Relaxed surfaces of CoNbO4 (C2/m)

Miller indices refer to the conventional cell with roughly a = 12.1 Å, b = 3.7 Å, c = 6.5 Å, beta = 107.6°. A slab's termination, or an adsorbate's site, needn't be the most stable one. Unless it was free, the lattice is the bulk crystal's, which may come from another functional.

A (001) slab (4 Co, 4 Nb and 16 O atoms), relaxed in r2SCAN:
24
Lattice="3.7943 0 0 -1.8972 6.0381 0 0 0 25.364" pbc="T T F"
O 0 0.042 7.416
O 0 3.847 7.433
O 1.897 2.293 7.596
Co 1.897 4.217 7.669
Nb 0 1.781 8.008
O 1.897 4.325 9.448
O 0 1.695 9.785
Nb 1.897 4.249 11.238
O 0 3.733 11.477
Co 0 1.827 11.629
O 1.897 2.143 11.832
O 1.897 6.013 11.843
O 0 1.92 13.532
O 1.897 4.088 13.521
Co 1.897 2.236 13.735
O 1.897 0.33 13.887
Nb 1.897 5.852 14.126
O 1.897 2.368 15.579
O 1.897 5.776 15.916
Nb 1.897 2.282 17.356
Co 1.897 5.884 17.695
O 0 1.77 17.768
O 1.897 0.216 17.931
O 1.897 4.021 17.948

A (001) slab with H2O added as an adsorbate (8 Co, 2 H, 8 Nb and 33 O atoms), relaxed in r2SCAN with the first 34 atoms held:
51
Lattice="1.8972 6.0381 0 -7.5887 0 0 0 0 25.364" pbc="T T F"
O -3.794 0.042 6.166
O 0 0.042 6.166
O -3.794 3.847 6.183
O 0 3.847 6.183
O -5.692 2.293 6.346
O -1.897 2.293 6.346
Co -5.692 4.217 6.419
Co -1.897 4.217 6.419
Nb -3.794 1.781 6.758
Nb 0 1.781 6.758
O -5.692 4.325 8.198
O -1.897 4.325 8.198
O -3.794 1.695 8.535
O 0 1.695 8.535
Nb -5.692 4.249 9.988
Nb -1.897 4.249 9.988
O -3.794 3.733 10.227
O 0 3.733 10.227
Co -3.794 1.827 10.379
Co 0 1.827 10.379
O -5.692 2.143 10.582
O -1.897 2.143 10.582
O -5.692 6.013 10.593
O -1.897 6.013 10.593
O -3.794 1.92 12.282
O 0 1.92 12.282
O -5.692 4.088 12.271
O -1.897 4.088 12.271
Co -5.692 2.236 12.485
Co -1.897 2.236 12.485
O -5.692 0.33 12.637
O -1.897 0.33 12.637
Nb -5.692 5.852 12.876
Nb -1.897 5.852 12.876
O -5.676 2.368 14.32
O -1.889 2.385 14.328
O -5.7 5.783 14.666
O -1.901 5.77 14.667
Nb -5.673 2.246 16.09
Nb -1.868 2.285 16.101
Co -1.845 5.886 16.439
O -3.766 1.779 16.509
O 0.02 1.757 16.509
Co -5.697 5.87 16.515
O -5.633 0.211 16.72
O -1.902 0.227 16.671
O -5.699 3.966 16.727
O -1.851 4.023 16.72
H -4.555 5.921 18.377
O -5.533 5.866 18.465
H -5.722 4.922 18.595

A (001) slab with H2O added as an adsorbate (8 Co, 2 H, 8 Nb and 33 O atoms), relaxed in r2SCAN with the first 34 atoms held:
51
Lattice="1.8972 6.0381 0 -7.5887 0 0 0 0 25.364" pbc="T T F"
O -3.794 0.042 6.166
O 0 0.042 6.166
O -3.794 3.847 6.183
O 0 3.847 6.183
O -5.692 2.293 6.346
O -1.897 2.293 6.346
Co -5.692 4.217 6.419
Co -1.897 4.217 6.419
Nb -3.794 1.781 6.758
Nb 0 1.781 6.758
O -5.692 4.325 8.198
O -1.897 4.325 8.198
O -3.794 1.695 8.535
O 0 1.695 8.535
Nb -5.692 4.249 9.988
Nb -1.897 4.249 9.988
O -3.794 3.733 10.227
O 0 3.733 10.227
Co -3.794 1.827 10.379
Co 0 1.827 10.379
O -5.692 2.143 10.582
O -1.897 2.143 10.582
O -5.692 6.013 10.593
O -1.897 6.013 10.593
O -3.794 1.92 12.282
O 0 1.92 12.282
O -5.692 4.088 12.271
O -1.897 4.088 12.271
Co -5.692 2.236 12.485
Co -1.897 2.236 12.485
O -5.692 0.33 12.637
O -1.897 0.33 12.637
Nb -5.692 5.852 12.876
Nb -1.897 5.852 12.876
O -1.892 2.382 14.323
O -5.695 2.345 14.357
O -5.697 5.795 14.66
O -1.892 5.752 14.663
Nb -1.899 2.279 16.096
Nb -5.684 2.303 16.154
Co -5.7 5.894 16.425
Co -1.897 5.867 16.436
O -3.787 1.749 16.479
O -0.008 1.776 16.515
O -5.696 0.171 16.687
O -1.896 0.215 16.689
O -1.893 4.008 16.728
O -5.707 4.065 16.652
H -5.818 1.109 18.57
O -5.662 2.065 18.608
H -6.471 2.465 18.942

A (001) slab with NH3 added as an adsorbate (8 Co, 3 H, 1 N, 8 Nb and 32 O atoms), relaxed in r2SCAN with the first 34 atoms held:
52
Lattice="1.8972 6.0381 0 -7.5887 0 0 0 0 25.364" pbc="T T F"
O -3.794 0.042 6.166
O 0 0.042 6.166
O -3.794 3.847 6.183
O 0 3.847 6.183
O -5.692 2.293 6.346
O -1.897 2.293 6.346
Co -5.692 4.217 6.419
Co -1.897 4.217 6.419
Nb -3.794 1.781 6.758
Nb 0 1.781 6.758
O -5.692 4.325 8.198
O -1.897 4.325 8.198
O -3.794 1.695 8.535
O 0 1.695 8.535
Nb -5.692 4.249 9.988
Nb -1.897 4.249 9.988
O -3.794 3.733 10.227
O 0 3.733 10.227
Co -3.794 1.827 10.379
Co 0 1.827 10.379
O -5.692 2.143 10.582
O -1.897 2.143 10.582
O -5.692 6.013 10.593
O -1.897 6.013 10.593
O -3.794 1.92 12.282
O 0 1.92 12.282
O -5.692 4.088 12.271
O -1.897 4.088 12.271
Co -5.692 2.236 12.485
Co -1.897 2.236 12.485
O -5.692 0.33 12.637
O -1.897 0.33 12.637
Nb -5.692 5.852 12.876
Nb -1.897 5.852 12.876
O -5.701 2.366 14.316
O -1.891 2.387 14.329
O -5.695 5.794 14.664
O -1.896 5.765 14.668
Nb -5.699 2.247 16.085
Nb -1.894 2.281 16.099
Co -1.895 5.888 16.441
O -3.792 1.778 16.506
O -0.009 1.77 16.565
Co -5.7 5.869 16.553
O -5.659 0.22 16.71
O -1.935 0.235 16.706
O -5.699 3.963 16.717
O -1.894 4.015 16.744
N -5.7 5.856 18.468
H -0.025 0.765 18.829
H 1.061 5.35 18.761
H -4.855 5.378 18.758

A (001) slab with NH3 added as an adsorbate (8 Co, 3 H, 1 N, 8 Nb and 32 O atoms), relaxed in r2SCAN with the first 34 atoms held:
52
Lattice="1.8972 6.0381 0 -7.5887 0 0 0 0 25.364" pbc="T T F"
O -3.794 0.042 6.166
O 0 0.042 6.166
O -3.794 3.847 6.183
O 0 3.847 6.183
O -5.692 2.293 6.346
O -1.897 2.293 6.346
Co -5.692 4.217 6.419
Co -1.897 4.217 6.419
Nb -3.794 1.781 6.758
Nb 0 1.781 6.758
O -5.692 4.325 8.198
O -1.897 4.325 8.198
O -3.794 1.695 8.535
O 0 1.695 8.535
Nb -5.692 4.249 9.988
Nb -1.897 4.249 9.988
O -3.794 3.733 10.227
O 0 3.733 10.227
Co -3.794 1.827 10.379
Co 0 1.827 10.379
O -5.692 2.143 10.582
O -1.897 2.143 10.582
O -5.692 6.013 10.593
O -1.897 6.013 10.593
O -3.794 1.92 12.282
O 0 1.92 12.282
O -5.692 4.088 12.271
O -1.897 4.088 12.271
Co -5.692 2.236 12.485
Co -1.897 2.236 12.485
O -5.692 0.33 12.637
O -1.897 0.33 12.637
Nb -5.692 5.852 12.876
Nb -1.897 5.852 12.876
O -5.692 2.384 14.324
O -1.897 2.337 14.36
O -5.678 5.752 14.664
O -1.911 5.806 14.658
Nb -5.695 2.275 16.096
Nb -1.896 2.304 16.166
Co -5.7 5.867 16.436
Co -1.891 5.907 16.42
O -3.804 1.789 16.519
O 0.009 1.751 16.505
O -1.891 4.084 16.634
O -5.688 0.222 16.703
O -1.899 0.174 16.662
O -5.702 4.004 16.745
N -1.883 2.256 18.621
H -1.039 2.712 18.946
H -1.918 1.315 18.99
H -2.678 2.783 18.962

A (001) slab (8 Co, 8 Nb and 32 O atoms), relaxed in HSE06+D4 with the first 34 atoms held:
48
Lattice="1.8972 6.0381 0 -7.5887 0 0 0 0 25.364" pbc="T T F"
O -3.794 0.042 6.166
O 0 0.042 6.166
O -3.794 3.847 6.183
O 0 3.847 6.183
O -5.692 2.293 6.346
O -1.897 2.293 6.346
Co -5.692 4.217 6.419
Co -1.897 4.217 6.419
Nb -3.794 1.781 6.758
Nb 0 1.781 6.758
O -5.692 4.325 8.198
O -1.897 4.325 8.198
O -3.794 1.695 8.535
O 0 1.695 8.535
Nb -5.692 4.249 9.988
Nb -1.897 4.249 9.988
O -3.794 3.733 10.227
O 0 3.733 10.227
Co -3.794 1.827 10.379
Co 0 1.827 10.379
O -5.692 2.143 10.582
O -1.897 2.143 10.582
O -5.692 6.013 10.593
O -1.897 6.013 10.593
O -3.794 1.92 12.282
O 0 1.92 12.282
O -5.692 4.088 12.271
O -1.897 4.088 12.271
Co -5.692 2.236 12.485
Co -1.897 2.236 12.485
O -5.692 0.33 12.637
O -1.897 0.33 12.637
Nb -5.692 5.852 12.876
Nb -1.897 5.852 12.876
O -5.691 2.371 14.325
O -1.897 2.371 14.325
O -5.691 5.772 14.642
O -1.897 5.772 14.642
Nb -5.691 2.279 16.085
Nb -1.897 2.279 16.085
Co -5.691 5.89 16.422
Co -1.897 5.89 16.422
O -3.794 1.761 16.477
O 0 1.761 16.477
O -5.691 0.228 16.631
O -1.897 0.228 16.631
O -5.691 4.007 16.665
O -1.897 4.007 16.665

A (001) slab with H2O added as an adsorbate (8 Co, 2 H, 8 Nb and 33 O atoms), relaxed in HSE06+D4 with the first 34 atoms held:
51
Lattice="1.8972 6.0381 0 -7.5887 0 0 0 0 25.364" pbc="T T F"
O -3.794 0.042 6.166
O 0 0.042 6.166
O -3.794 3.847 6.183
O 0 3.847 6.183
O -5.692 2.293 6.346
O -1.897 2.293 6.346
Co -5.692 4.217 6.419
Co -1.897 4.217 6.419
Nb -3.794 1.781 6.758
Nb 0 1.781 6.758
O -5.692 4.325 8.198
O -1.897 4.325 8.198
O -3.794 1.695 8.535
O 0 1.695 8.535
Nb -5.692 4.249 9.988
Nb -1.897 4.249 9.988
O -3.794 3.733 10.227
O 0 3.733 10.227
Co -3.794 1.827 10.379
Co 0 1.827 10.379
O -5.692 2.143 10.582
O -1.897 2.143 10.582
O -5.692 6.013 10.593
O -1.897 6.013 10.593
O -3.794 1.92 12.282
O 0 1.92 12.282
O -5.692 4.088 12.271
O -1.897 4.088 12.271
Co -5.692 2.236 12.485
Co -1.897 2.236 12.485
O -5.692 0.33 12.637
O -1.897 0.33 12.637
Nb -5.692 5.852 12.876
Nb -1.897 5.852 12.876
O -5.675 2.369 14.319
O -1.885 2.387 14.325
O -5.699 5.778 14.641
O -1.899 5.766 14.644
Nb -5.669 2.247 16.071
Nb -1.864 2.282 16.08
Co -1.843 5.894 16.419
O -3.764 1.769 16.471
O 0.027 1.753 16.467
Co -5.694 5.877 16.489
O -1.894 0.238 16.617
O -5.633 0.219 16.679
O -5.692 3.957 16.698
O -1.848 4.008 16.689
H -4.542 5.954 18.312
O -5.515 5.874 18.426
H -5.682 4.931 18.569

A (001) slab with NH3 added as an adsorbate (8 Co, 3 H, 1 N, 8 Nb and 32 O atoms), relaxed in HSE06+D4 with the first 34 atoms held:
52
Lattice="1.8972 6.0381 0 -7.5887 0 0 0 0 25.364" pbc="T T F"
O -3.794 0.042 6.166
O 0 0.042 6.166
O -3.794 3.847 6.183
O 0 3.847 6.183
O -5.692 2.293 6.346
O -1.897 2.293 6.346
Co -5.692 4.217 6.419
Co -1.897 4.217 6.419
Nb -3.794 1.781 6.758
Nb 0 1.781 6.758
O -5.692 4.325 8.198
O -1.897 4.325 8.198
O -3.794 1.695 8.535
O 0 1.695 8.535
Nb -5.692 4.249 9.988
Nb -1.897 4.249 9.988
O -3.794 3.733 10.227
O 0 3.733 10.227
Co -3.794 1.827 10.379
Co 0 1.827 10.379
O -5.692 2.143 10.582
O -1.897 2.143 10.582
O -5.692 6.013 10.593
O -1.897 6.013 10.593
O -3.794 1.92 12.282
O 0 1.92 12.282
O -5.692 4.088 12.271
O -1.897 4.088 12.271
Co -5.692 2.236 12.485
Co -1.897 2.236 12.485
O -5.692 0.33 12.637
O -1.897 0.33 12.637
Nb -5.692 5.852 12.876
Nb -1.897 5.852 12.876
O -5.701 2.37 14.315
O -1.889 2.389 14.328
O -5.694 5.789 14.64
O -1.897 5.762 14.646
Nb -5.698 2.249 16.067
Nb -1.892 2.281 16.081
Co -1.894 5.899 16.421
O -3.79 1.772 16.469
O -0.006 1.768 16.521
Co -5.695 5.877 16.524
O -5.661 0.232 16.659
O -1.93 0.245 16.659
O -5.694 3.954 16.692
O -1.894 4.003 16.715
N -5.697 5.868 18.433
H -4.905 5.312 18.727
H 1.019 5.443 18.715
H 0.064 0.771 18.796
